Relaxed surfaces of Sc2GeMg3S4 (C2/m)

Miller indices refer to the conventional cell with roughly a = 19.1 Å, b = 5.3 Å, c = 7.5 Å, beta = 101.4°. A slab's termination, or an adsorbate's site, needn't be the most stable one. Unless it was free, the lattice is the bulk crystal's, which may come from another functional.

A (201) slab (4 Ge, 12 Mg, 16 S and 8 Sc atoms), relaxed in r2SCAN:
40
Lattice="5.2853 0 0 2.6427 13.2938 0 0 0 22.9776" pbc="T T F"
Ge 5.285 11.982 7.243
S 5.285 6.576 7.417
S 2.643 9.236 7.452
Sc 2.643 12.063 7.546
S 5.285 1.437 7.575
S 2.643 3.993 7.551
Sc 5.285 9.333 7.578
Mg 2.643 1.363 7.675
Mg 5.285 4.019 7.698
Mg 2.643 6.578 7.689
Sc 5.285 11.968 10.02
Mg 5.285 1.421 10.112
Mg 2.643 4.009 10.145
Mg 5.285 6.681 10.064
Sc 2.643 9.266 10.12
S 5.285 4.017 10.21
S 2.643 6.653 10.183
Ge 5.285 9.343 10.151
S 2.643 12.038 10.153
S 2.643 1.34 10.253
S 5.285 12.005 12.725
S 5.285 1.307 12.825
Ge 2.643 4.002 12.827
S 5.285 6.692 12.794
S 2.643 9.328 12.768
Mg 5.285 9.336 12.833
Sc 5.285 4.079 12.858
Mg 2.643 6.664 12.914
Mg 2.643 11.925 12.865
Sc 2.643 1.377 12.957
Mg 5.285 6.767 15.289
Mg 2.643 9.326 15.28
Mg 5.285 11.982 15.303
Sc 5.285 1.282 15.432
Sc 2.643 4.012 15.4
S 5.285 9.352 15.426
S 2.643 11.909 15.403
S 5.285 4.109 15.525
S 2.643 6.769 15.561
Ge 2.643 1.363 15.735

A (201) slab (4 Ge, 12 Mg, 16 S and 8 Sc atoms), relaxed in r2SCAN:
40
Lattice="5.2853 0 0 2.6427 13.2938 0 0 0 22.9725" pbc="T T F"
Ge 5.285 9.394 7.134
S 2.643 1.313 7.419
S 5.285 4.004 7.423
S 2.643 6.679 7.465
Mg 5.285 1.399 7.646
Mg 2.643 4.059 7.639
Mg 5.285 6.751 7.586
Sc 2.643 9.299 7.605
S 2.643 12.072 7.599
Sc 5.285 11.921 7.658
Mg 5.285 9.337 9.954
Sc 2.643 1.415 10.141
Sc 5.285 4.069 10.073
Mg 2.643 6.682 10.05
S 5.285 1.343 10.161
Ge 2.643 4.029 10.212
S 5.285 6.71 10.204
S 2.643 9.33 10.199
Mg 2.643 11.941 10.183
S 5.285 11.986 10.182
Ge 2.643 1.35 12.76
Sc 2.643 3.964 12.831
S 5.285 4.036 12.811
S 2.643 6.687 12.791
Mg 5.285 6.732 12.79
S 5.285 9.343 12.774
S 2.643 11.963 12.768
Sc 5.285 1.31 12.9
Mg 5.285 11.991 12.922
Mg 2.643 9.336 13.018
Mg 2.643 1.32 15.334
Mg 5.285 3.98 15.327
Sc 2.643 6.751 15.315
S 5.285 6.601 15.373
Sc 5.285 9.373 15.368
Mg 2.643 11.922 15.386
S 5.285 1.375 15.55
S 5.285 11.994 15.508
S 2.643 4.066 15.554
Ge 2.643 9.278 15.838

A (010) slab (8 Ge, 24 Mg, 32 S and 16 Sc atoms), relaxed in r2SCAN:
80
Lattice="7.5273 0 0 -3.7636 18.7821 0 0 0 22.828" pbc="T T F"
Ge -0.006 1.927 7.168
Ge 3.77 16.855 7.168
Sc 1.804 0.007 7.45
S 3.754 1.845 7.436
S 3.783 5.628 7.388
S 0.069 5.787 7.417
S 3.694 12.995 7.417
S -0.019 13.154 7.388
S 0.01 16.937 7.436
Sc 1.96 18.775 7.45
Mg 1.879 3.745 7.544
S 3.759 9.342 7.478
S 0.005 9.44 7.478
Mg 1.885 15.037 7.544
Mg 5.602 3.693 7.563
Mg -1.839 15.089 7.563
Mg 1.908 7.491 7.678
Sc 5.673 7.458 7.714
Sc -1.909 11.324 7.714
Mg 1.856 11.292 7.678
Sc -0.006 1.965 9.876
Sc 3.77 16.817 9.876
S 1.89 0.014 10.027
Mg 3.76 1.919 9.973
Mg 3.783 5.625 10.039
Mg 0.009 5.652 10.037
Mg 3.755 13.13 10.037
Mg -0.02 13.157 10.039
Mg 0.003 16.863 9.973
S 1.874 18.768 10.027
S 5.61 3.737 10.113
S 1.905 3.815 10.1
S -1.847 15.045 10.113
S 1.859 14.968 10.1
S 1.893 7.538 10.198
Ge 5.648 7.503 10.239
Sc -0.048 9.399 10.175
Sc 3.812 9.383 10.175
S 1.87 11.244 10.198
Ge -1.885 11.28 10.239
Ge -0.003 1.888 12.589
S 3.752 1.853 12.63
S 0.011 16.929 12.63
Ge 3.767 16.894 12.589
Sc 1.834 0.008 12.653
S 3.741 5.577 12.728
S 0.035 5.654 12.715
S 3.729 13.128 12.715
S 0.023 13.206 12.728
Sc 1.93 18.774 12.653
Mg 5.637 3.739 12.791
Mg 1.862 3.766 12.789
S 0.008 9.405 12.801
S 3.755 9.377 12.801
Mg -1.873 15.043 12.791
Mg 1.902 15.016 12.789
Mg 1.885 7.472 12.855
Mg 1.879 11.31 12.855
Sc 5.652 7.426 12.952
Sc -1.888 11.356 12.952
Sc -0.027 1.933 15.114
Mg 3.737 1.9 15.15
Sc 3.791 16.849 15.114
Mg 0.026 16.882 15.15
Mg 3.767 5.646 15.284
Mg 0.043 5.698 15.265
Mg -0.003 13.136 15.284
Mg 3.721 13.084 15.265
S 1.887 0.049 15.35
S 5.576 3.604 15.411
S 1.862 3.763 15.44
S 1.891 7.546 15.392
Sc -0.078 9.398 15.378
Sc 3.842 9.384 15.378
S 1.872 11.236 15.392
S 1.901 15.019 15.44
S -1.812 15.178 15.411
S 1.877 18.733 15.35
Ge 5.651 7.464 15.66
Ge -1.888 11.318 15.66

A (40-1) slab (6 Ge, 18 Mg, 24 S and 12 Sc atoms), relaxed in r2SCAN:
60
Lattice="5.2853 0 0 2.6427 16.1776 0 0 0 27.573" pbc="T T F"
S 5.285 9.748 7.269
Mg 2.643 9.847 7.543
S 2.643 12.29 7.826
Mg 5.285 12.126 8.026
Ge 5.285 1.187 8.397
S 5.285 14.656 8.429
Sc 2.643 14.807 8.521
Sc 2.643 1.158 8.894
S 2.643 3.74 9.351
Mg 5.285 3.664 9.354
S 5.285 6.218 9.677
Sc 5.285 8.833 9.713
Mg 2.643 6.216 9.829
Ge 2.643 8.894 9.925
Sc 2.643 11.536 10.489
S 5.285 11.623 10.495
S 2.643 14.233 10.977
Mg 5.285 14.244 11.007
Mg 5.285 0.726 11.213
S 2.643 0.624 11.4
Mg 2.643 3.285 11.869
S 5.285 3.276 11.896
Mg 5.285 5.878 12.231
S 2.643 5.904 12.351
Sc 2.643 8.556 12.586
S 5.285 8.479 12.669
Ge 2.643 11.142 13.067
Sc 5.285 11.154 13.117
Mg 2.643 13.768 13.589
S 5.285 13.795 13.577
Mg 2.643 0.2 13.984
S 5.285 0.172 13.996
Ge 2.643 2.826 14.506
Sc 5.285 2.814 14.456
S 5.285 5.489 14.904
Sc 2.643 5.412 14.987
S 2.643 8.064 15.222
Mg 5.285 8.089 15.342
Mg 2.643 10.683 15.704
S 5.285 10.692 15.677
S 2.643 13.343 16.173
Mg 5.285 13.241 16.36
Mg 2.643 15.901 16.566
S 5.285 15.913 16.596
S 5.285 2.344 17.078
Sc 2.643 2.432 17.084
Ge 2.643 5.073 17.648
Mg 2.643 7.751 17.744
Sc 5.285 5.135 17.86
S 5.285 7.75 17.896
S 2.643 10.228 18.222
Mg 5.285 10.304 18.219
Sc 2.643 12.81 18.679
Sc 5.285 15.339 19.052
S 2.643 15.489 19.144
Ge 5.285 12.78 19.176
Mg 5.285 1.841 19.547
S 2.643 1.678 19.747
Mg 2.643 4.121 20.03
S 5.285 4.22 20.304
